Relaxed surfaces of Ba2InPaO6 (R-3)

Miller indices refer to the conventional cell with roughly a = 6.1 Å, c = 14.9 Å. A slab's termination, or an adsorbate's site, needn't be the most stable one. Unless it was free, the lattice is the bulk crystal's, which may come from another functional.

A (01-12) slab (6 Ba, 3 In, 18 O and 3 Pa atoms), relaxed in r2SCAN with the first 10 atoms held:
30
Lattice="6.0755 0 0 0 6.1107 0 0 0 26.7839" pbc="T T F"
O 1.626 1.381 12.208
O 4.671 1.671 12.212
Pa 6.04 0 12.415
In 3.003 3.055 12.415
O 1.334 4.439 12.618
O 4.379 4.73 12.621
Ba 2.994 0 14.576
O 6.02 0.29 14.565
O 2.987 2.765 14.573
Ba 6.014 3.055 14.563
Pa 3.02 3.088 8.081
O 1.531 4.587 8.056
O 4.525 4.565 8.056
In 6.057 6.101 8.215
O 4.516 1.55 8.301
O 1.508 1.561 8.3
Ba 3.029 0.013 10.181
Ba 6.073 3.052 10.196
O 3.002 3.276 10.191
O 6.032 5.84 10.284
O 4.706 4.349 16.546
O 1.67 4.802 16.529
Pa 2.95 3.048 16.722
In 5.971 0.026 16.774
O 4.203 1.274 16.924
O 1.183 1.79 16.916
Ba 5.916 3.268 18.732
Ba 2.704 6.061 18.74
O 2.981 3.387 18.827
O 0.129 5.766 18.873
